Relaxed structures: Cd(0001) on GeO2(0001) (quartz structure)

The metal film is strained to fit the substrate, and the learned potential PET-MAD placed it. DFT then relaxed the substrate's upper half and the film's two nearest planes, with the rest of the film rigid.

The interface (68 Cd, 54 Ge and 108 O atoms), relaxed in r2SCAN+rVV10:
230
Lattice="-2.4619 4.2641 0 -22.1569 -12.7923 0 0 0 37.242" pbc="T T F"
O -21.73 -7.739 5.5
O -16.806 -7.739 5.5
O -14.345 -3.475 5.5
O -9.421 -3.475 5.5
O -6.959 0.789 5.5
O -2.035 0.789 5.5
O -21.66 -10.548 5.597
O -19.198 -6.284 5.597
O -14.274 -6.284 5.597
O -11.812 -2.02 5.597
O -6.889 -2.02 5.597
O -4.427 2.244 5.597
O -24.149 -9.093 5.665
O -19.226 -9.093 5.665
O -16.764 -4.829 5.665
O -11.84 -4.829 5.665
O -9.378 -0.565 5.665
O -4.454 -0.565 5.665
Ge -20.85 -11.94 6.218
Ge -20.88 -9.1 6.151
Ge -15.956 -9.1 6.151
Ge -18.388 -7.676 6.218
Ge -13.464 -7.676 6.218
Ge -13.495 -4.836 6.151
Ge -8.571 -4.836 6.151
Ge -11.003 -3.411 6.218
Ge -6.079 -3.412 6.218
Ge -6.109 -0.572 6.151
Ge -1.185 -0.572 6.151
Ge -3.617 0.853 6.218
O -20.898 -9.071 7.902
O -15.974 -9.071 7.902
O -13.512 -4.806 7.902
O -8.588 -4.806 7.902
O -6.127 -0.542 7.902
O -1.203 -0.542 7.902
O -20.791 -11.855 7.98
O -18.329 -7.591 7.98
O -13.405 -7.591 7.98
O -10.943 -3.327 7.98
O -6.02 -3.327 7.98
O -3.558 0.937 7.98
Ge -22.262 -8.69 8.916
Ge -17.338 -8.69 8.916
Ge -14.876 -4.426 8.916
Ge -9.952 -4.426 8.916
Ge -7.49 -0.162 8.916
Ge -2.567 -0.162 8.916
O -23.307 -10.022 9.336
O -18.383 -10.022 9.336
O -15.921 -5.758 9.336
O -10.998 -5.758 9.336
O -8.536 -1.494 9.336
O -3.612 -1.494 9.336
O -21.569 -8.183 10.434
O -16.645 -8.183 10.434
O -14.183 -3.919 10.434
O -9.259 -3.919 10.434
O -6.797 0.345 10.434
O -1.874 0.345 10.434
Ge -20.801 -6.671 10.822
Ge -15.877 -6.671 10.822
Ge -13.416 -2.407 10.822
Ge -8.492 -2.407 10.822
Ge -6.03 1.857 10.822
Ge -1.106 1.857 10.822
O -21.603 -11.151 11.302
O -19.141 -6.887 11.302
O -14.217 -6.887 11.302
O -11.755 -2.623 11.302
O -6.831 -2.623 11.302
O -4.37 1.641 11.302
O -19.141 -10.2 12.193
O -16.679 -5.936 12.193
O -11.755 -5.936 12.193
O -9.293 -1.672 12.193
O -4.37 -1.672 12.193
O -1.908 2.592 12.193
Ge -20.796 -10.434 12.684
Ge -18.334 -6.17 12.684
Ge -13.41 -6.17 12.684
Ge -10.948 -1.906 12.684
Ge -6.024 -1.906 12.684
Ge -3.562 2.358 12.684
O -21.353 -8.877 13.24
O -16.432 -8.878 13.238
O -13.97 -4.614 13.236
O -9.042 -4.612 13.236
O -6.575 -0.346 13.24
O -1.652 -0.346 13.241
O -21 -11.501 14.063
O -18.542 -7.24 14.062
O -13.622 -7.242 14.059
O -11.161 -2.978 14.057
O -6.234 -2.976 14.059
O -3.768 1.291 14.061
Ge -17.52 -8.554 14.57
Ge -22.437 -8.548 14.574
Ge -15.062 -4.292 14.565
Ge -10.136 -4.291 14.563
Ge -7.668 -0.021 14.568
Ge -2.74 -0.018 14.572
O -23.371 -9.966 14.98
O -18.448 -9.974 14.982
O -15.987 -5.716 14.97
O -11.059 -5.719 14.957
O -8.593 -1.449 14.955
O -3.67 -1.441 14.965
O -21.658 -8.121 16.079
O -16.737 -8.13 16.073
O -14.283 -3.865 16.069
O -9.366 -3.857 16.069
O -6.905 0.419 16.077
O -1.973 0.418 16.081
Ge -21.012 -6.556 16.5
Ge -16.084 -6.566 16.486
Ge -13.628 -2.3 16.475
Ge -8.717 -2.289 16.474
Ge -6.263 1.989 16.486
Ge -1.333 1.987 16.5
O -14.64 -6.896 17.429
O -12.188 -2.63 17.421
O -7.278 -2.609 17.425
O -4.828 1.683 17.449
O -22.052 -11.112 17.462
O -19.559 -9.848 17.541
O -19.57 -6.874 17.453
O -17.085 -5.591 17.531
O -12.17 -5.576 17.504
O -9.727 -1.294 17.491
O -4.818 -1.279 17.497
O -2.35 2.968 17.526
Ge -22.112 -11.212 19.215
Ge -19.619 -6.986 19.206
Ge -14.677 -7.014 19.181
Ge -12.206 -5.607 19.249
Ge -12.226 -2.741 19.175
Ge -7.331 -2.712 19.179
Ge -9.773 -1.314 19.236
Ge -4.878 -1.284 19.242
Ge -4.891 1.587 19.202
Ge -19.608 -9.86 19.287
Ge -17.124 -5.618 19.276
Ge -2.408 2.97 19.272
O -8.134 -4.147 19.747
O -20.434 -8.419 19.773
O -15.483 -8.443 19.77
O -18.005 -7.011 19.836
O -13.06 -7.021 19.798
O -13.028 -4.174 19.758
O -10.611 -2.734 19.79
O -5.72 -2.698 19.807
O -5.703 0.147 19.751
O -0.773 0.143 19.765
O -3.285 1.582 19.848
O -20.503 -11.239 19.858
O -15.519 -5.687 19.94
O -10.604 -5.668 19.913
O -8.171 -1.368 19.904
O -3.28 -1.337 19.925
O -22.966 -9.883 19.954
O -18.008 -9.928 19.963
Cd -17.742 -7.236 23.034
Cd -9.463 -3.495 23.041
Cd -14.86 -3.23 23.034
Cd -1.177 0.239 23.042
Cd -6.531 0.499 23.037
Cd -20.596 -11.278 23.06
Cd -17.875 -10.005 23.053
Cd -23.193 -9.783 23.094
Cd -15.153 -8.739 23.144
Cd -20.475 -8.514 23.117
Cd -15.005 -5.98 23.091
Cd -12.247 -4.734 23.138
Cd -3.913 -1.005 23.126
Cd -3.77 1.746 23.097
Cd -6.682 -2.252 23.159
Cd -12.097 -1.982 23.193
Cd -9.313 -0.737 23.201
Cd -22.628 -11.185 25.925
Cd -17.147 -8.673 25.931
Cd -22.489 -8.427 25.94
Cd -14.394 -7.413 25.937
Cd -19.745 -7.165 25.926
Cd -14.255 -4.654 25.937
Cd -11.492 -3.401 25.944
Cd -3.216 0.351 25.945
Cd -5.826 1.853 25.926
Cd -19.882 -9.93 25.967
Cd -11.649 -6.163 25.966
Cd -17.002 -5.915 25.952
Cd -8.889 -4.903 25.988
Cd -8.737 -2.155 25.957
Cd -5.973 -0.898 25.986
Cd -8.581 0.605 25.957
Cd -3.073 3.112 25.96
Cd -20.593 -11.292 28.788
Cd -17.842 -10.038 28.788
Cd -23.2 -9.787 28.788
Cd -20.449 -8.533 28.788
Cd -17.697 -7.279 28.788
Cd -14.946 -6.024 28.788
Cd -12.194 -4.77 28.788
Cd -17.552 -4.52 28.788
Cd -9.442 -3.516 28.788
Cd -14.801 -3.265 28.788
Cd -6.691 -2.262 28.788
Cd -12.049 -2.011 28.788
Cd -3.939 -1.008 28.788
Cd -9.298 -0.757 28.788
Cd -1.188 0.246 28.788
Cd -6.546 0.497 28.788
Cd -3.795 1.751 28.788
Cd -22.379 -11.208 31.573
Cd -19.628 -9.954 31.573
Cd -16.876 -8.7 31.573
Cd -22.235 -8.449 31.573
Cd -14.125 -7.446 31.573
Cd -19.483 -7.195 31.573
Cd -11.373 -6.192 31.573
Cd -16.732 -5.941 31.573
Cd -8.622 -4.938 31.573
Cd -13.98 -4.687 31.573
Cd -11.229 -3.433 31.573
Cd -8.477 -2.178 31.573
Cd -5.725 -0.924 31.573
Cd -2.974 0.33 31.573
Cd -8.332 0.581 31.573
Cd -5.581 1.835 31.573
Cd -2.829 3.089 31.573

The strained film alone (68 Cd atoms), relaxed in r2SCAN+rVV10:
68
Lattice="-2.4619 4.2641 0 -22.1569 -12.7923 0 0 0 37.242" pbc="T T F"
Cd -20.598 -11.278 23.142
Cd -17.857 -10.018 23.146
Cd -23.202 -9.776 23.135
Cd -20.464 -8.517 23.122
Cd -14.968 -6.001 23.142
Cd -12.21 -4.751 23.148
Cd -17.576 -4.495 23.121
Cd -6.689 -2.248 23.149
Cd -12.064 -1.998 23.141
Cd -3.933 -0.994 23.13
Cd -3.791 1.761 23.139
Cd -17.717 -7.257 23.16
Cd -9.448 -3.502 23.184
Cd -14.823 -3.248 23.178
Cd -9.302 -0.738 23.15
Cd -1.187 0.254 23.155
Cd -6.541 0.51 23.173
Cd -22.633 -11.187 25.969
Cd -19.886 -9.933 25.972
Cd -17.138 -8.678 25.962
Cd -22.489 -8.429 25.966
Cd -14.392 -7.422 25.971
Cd -19.744 -7.172 25.971
Cd -11.64 -6.167 25.974
Cd -16.997 -5.917 25.97
Cd -8.889 -4.91 25.978
Cd -14.248 -4.662 25.968
Cd -11.496 -3.406 25.971
Cd -8.743 -2.154 25.965
Cd -5.985 -0.902 25.981
Cd -3.227 0.349 25.972
Cd -8.592 0.603 25.973
Cd -5.836 1.855 25.963
Cd -3.082 3.109 25.976
Cd -20.593 -11.292 28.788
Cd -17.842 -10.038 28.788
Cd -23.2 -9.787 28.788
Cd -20.449 -8.533 28.788
Cd -17.697 -7.279 28.788
Cd -14.946 -6.024 28.788
Cd -12.194 -4.77 28.788
Cd -17.552 -4.52 28.788
Cd -9.442 -3.516 28.788
Cd -14.801 -3.265 28.788
Cd -6.691 -2.262 28.788
Cd -12.049 -2.011 28.788
Cd -3.939 -1.008 28.788
Cd -9.298 -0.757 28.788
Cd -1.188 0.246 28.788
Cd -6.546 0.497 28.788
Cd -3.795 1.751 28.788
Cd -22.379 -11.208 31.573
Cd -19.628 -9.954 31.573
Cd -16.876 -8.7 31.573
Cd -22.235 -8.449 31.573
Cd -14.125 -7.446 31.573
Cd -19.483 -7.195 31.573
Cd -11.373 -6.192 31.573
Cd -16.732 -5.941 31.573
Cd -8.622 -4.938 31.573
Cd -13.98 -4.687 31.573
Cd -11.229 -3.433 31.573
Cd -8.477 -2.178 31.573
Cd -5.725 -0.924 31.573
Cd -2.974 0.33 31.573
Cd -8.332 0.581 31.573
Cd -5.581 1.835 31.573
Cd -2.829 3.089 31.573

The substrate's slab alone (54 Ge and 108 O atoms), relaxed in r2SCAN+rVV10:
162
Lattice="-2.4619 4.2641 0 -22.1569 -12.7923 0 0 0 37.242" pbc="T T F"
O -21.73 -7.739 5.5
O -16.806 -7.739 5.5
O -14.345 -3.475 5.5
O -9.421 -3.475 5.5
O -6.959 0.789 5.5
O -2.035 0.789 5.5
O -21.66 -10.548 5.597
O -19.198 -6.284 5.597
O -14.274 -6.284 5.597
O -11.812 -2.02 5.597
O -6.889 -2.02 5.597
O -4.427 2.244 5.597
O -24.149 -9.093 5.665
O -19.226 -9.093 5.665
O -16.764 -4.829 5.665
O -11.84 -4.829 5.665
O -9.378 -0.565 5.665
O -4.454 -0.565 5.665
Ge -20.85 -11.94 6.218
Ge -20.88 -9.1 6.151
Ge -15.956 -9.1 6.151
Ge -18.388 -7.676 6.218
Ge -13.464 -7.676 6.218
Ge -13.495 -4.836 6.151
Ge -8.571 -4.836 6.151
Ge -11.003 -3.411 6.218
Ge -6.079 -3.412 6.218
Ge -6.109 -0.572 6.151
Ge -1.185 -0.572 6.151
Ge -3.617 0.853 6.218
O -20.898 -9.071 7.902
O -15.974 -9.071 7.902
O -13.512 -4.806 7.902
O -8.588 -4.806 7.902
O -6.127 -0.542 7.902
O -1.203 -0.542 7.902
O -20.791 -11.855 7.98
O -18.329 -7.591 7.98
O -13.405 -7.591 7.98
O -10.943 -3.327 7.98
O -6.02 -3.327 7.98
O -3.558 0.937 7.98
Ge -22.262 -8.69 8.916
Ge -17.338 -8.69 8.916
Ge -14.876 -4.426 8.916
Ge -9.952 -4.426 8.916
Ge -7.49 -0.162 8.916
Ge -2.567 -0.162 8.916
O -23.307 -10.022 9.336
O -18.383 -10.022 9.336
O -15.921 -5.758 9.336
O -10.998 -5.758 9.336
O -8.536 -1.494 9.336
O -3.612 -1.494 9.336
O -21.569 -8.183 10.434
O -16.645 -8.183 10.434
O -14.183 -3.919 10.434
O -9.259 -3.919 10.434
O -6.797 0.345 10.434
O -1.874 0.345 10.434
Ge -20.801 -6.671 10.822
Ge -15.877 -6.671 10.822
Ge -13.416 -2.407 10.822
Ge -8.492 -2.407 10.822
Ge -6.03 1.857 10.822
Ge -1.106 1.857 10.822
O -21.603 -11.151 11.302
O -19.141 -6.887 11.302
O -14.217 -6.887 11.302
O -11.755 -2.623 11.302
O -6.831 -2.623 11.302
O -4.37 1.641 11.302
O -19.141 -10.2 12.193
O -16.679 -5.936 12.193
O -11.755 -5.936 12.193
O -9.293 -1.672 12.193
O -4.37 -1.672 12.193
O -1.908 2.592 12.193
Ge -20.796 -10.434 12.684
Ge -18.334 -6.17 12.684
Ge -13.41 -6.17 12.684
Ge -10.948 -1.906 12.684
Ge -6.024 -1.906 12.684
Ge -3.562 2.358 12.684
O -21.348 -8.871 13.228
O -16.424 -8.871 13.228
O -13.962 -4.607 13.228
O -9.038 -4.607 13.228
O -6.576 -0.343 13.228
O -1.653 -0.343 13.228
O -21.004 -11.505 14.056
O -18.542 -7.241 14.056
O -13.618 -7.241 14.056
O -11.156 -2.977 14.056
O -6.233 -2.977 14.056
O -3.771 1.288 14.056
Ge -22.438 -8.551 14.561
Ge -17.515 -8.551 14.561
Ge -15.053 -4.287 14.561
Ge -10.129 -4.287 14.561
Ge -7.667 -0.023 14.561
Ge -2.743 -0.023 14.561
O -23.357 -9.981 14.946
O -18.434 -9.981 14.946
O -15.972 -5.717 14.946
O -11.048 -5.717 14.946
O -8.586 -1.453 14.946
O -3.662 -1.453 14.946
O -21.656 -8.122 16.06
O -16.732 -8.122 16.06
O -14.27 -3.858 16.06
O -9.347 -3.858 16.06
O -6.885 0.406 16.06
O -1.961 0.406 16.06
Ge -21.007 -6.554 16.47
Ge -16.084 -6.554 16.47
Ge -13.622 -2.29 16.47
Ge -8.698 -2.29 16.47
Ge -6.236 1.974 16.47
Ge -1.312 1.974 16.47
O -22.026 -11.132 17.41
O -19.564 -6.868 17.41
O -14.64 -6.868 17.41
O -12.179 -2.604 17.41
O -7.255 -2.604 17.41
O -4.793 1.66 17.41
O -19.556 -9.825 17.482
O -17.094 -5.561 17.482
O -12.171 -5.561 17.482
O -9.709 -1.297 17.482
O -4.785 -1.297 17.482
O -2.323 2.967 17.482
Ge -22.072 -11.231 19.169
Ge -19.597 -9.837 19.231
Ge -19.61 -6.967 19.169
Ge -14.687 -6.967 19.169
Ge -17.135 -5.573 19.231
Ge -12.211 -5.573 19.231
Ge -12.225 -2.703 19.169
Ge -7.301 -2.703 19.169
Ge -9.75 -1.308 19.231
Ge -4.826 -1.308 19.231
Ge -4.839 1.561 19.169
Ge -2.364 2.955 19.231
O -20.419 -8.402 19.721
O -15.495 -8.402 19.721
O -13.033 -4.138 19.721
O -8.109 -4.138 19.721
O -5.647 0.126 19.721
O -0.724 0.126 19.721
O -20.46 -11.236 19.785
O -17.999 -6.972 19.785
O -13.075 -6.972 19.785
O -10.613 -2.708 19.785
O -5.689 -2.708 19.785
O -3.227 1.556 19.785
O -22.92 -9.896 19.889
O -17.997 -9.896 19.889
O -15.535 -5.632 19.889
O -10.611 -5.632 19.889
O -8.149 -1.368 19.889
O -3.225 -1.368 19.889

The strained film alone (68 Cd atoms), relaxed in r2SCAN+rVV10:
68
Lattice="-2.4619 4.2641 0 -22.1569 -12.7923 0 0 0 37.242" pbc="T T F"
Cd -20.59 -11.235 22.065
Cd -17.838 -9.981 22.065
Cd -23.196 -9.73 22.065
Cd -20.445 -8.476 22.065
Cd -17.693 -7.222 22.065
Cd -14.942 -5.968 22.065
Cd -12.19 -4.714 22.065
Cd -17.548 -4.463 22.065
Cd -9.439 -3.46 22.065
Cd -14.797 -3.209 22.065
Cd -6.687 -2.205 22.065
Cd -12.045 -1.955 22.065
Cd -3.936 -0.951 22.065
Cd -9.294 -0.7 22.065
Cd -1.184 0.303 22.065
Cd -6.542 0.554 22.065
Cd -3.791 1.808 22.065
Cd -22.579 -11.143 24.92
Cd -19.827 -9.889 24.92
Cd -17.076 -8.635 24.92
Cd -22.434 -8.384 24.92
Cd -14.324 -7.381 24.92
Cd -19.682 -7.13 24.92
Cd -11.573 -6.127 24.92
Cd -16.931 -5.876 24.92
Cd -8.821 -4.873 24.92
Cd -14.179 -4.622 24.92
Cd -11.428 -3.368 24.92
Cd -8.676 -2.113 24.92
Cd -5.925 -0.859 24.92
Cd -3.173 0.395 24.92
Cd -8.532 0.646 24.92
Cd -5.78 1.9 24.92
Cd -3.028 3.154 24.92
Cd -20.642 -11.237 27.746
Cd -17.891 -9.983 27.746
Cd -23.249 -9.732 27.746
Cd -15.139 -8.728 27.746
Cd -20.498 -8.478 27.746
Cd -17.746 -7.223 27.746
Cd -14.995 -5.969 27.746
Cd -12.243 -4.715 27.746
Cd -9.492 -3.461 27.746
Cd -14.85 -3.21 27.746
Cd -6.74 -2.207 27.746
Cd -12.098 -1.956 27.746
Cd -3.988 -0.953 27.746
Cd -9.347 -0.702 27.746
Cd -1.237 0.302 27.746
Cd -6.595 0.552 27.746
Cd -3.844 1.806 27.746
Cd -22.428 -11.153 30.531
Cd -19.677 -9.899 30.531
Cd -16.925 -8.645 30.531
Cd -22.284 -8.394 30.531
Cd -14.174 -7.391 30.531
Cd -19.532 -7.14 30.531
Cd -11.422 -6.136 30.531
Cd -16.781 -5.886 30.531
Cd -8.671 -4.882 30.531
Cd -14.029 -4.631 30.531
Cd -11.278 -3.377 30.531
Cd -8.526 -2.123 30.531
Cd -5.775 -0.869 30.531
Cd -3.023 0.385 30.531
Cd -8.381 0.636 30.531
Cd -5.63 1.89 30.531
Cd -2.878 3.144 30.531
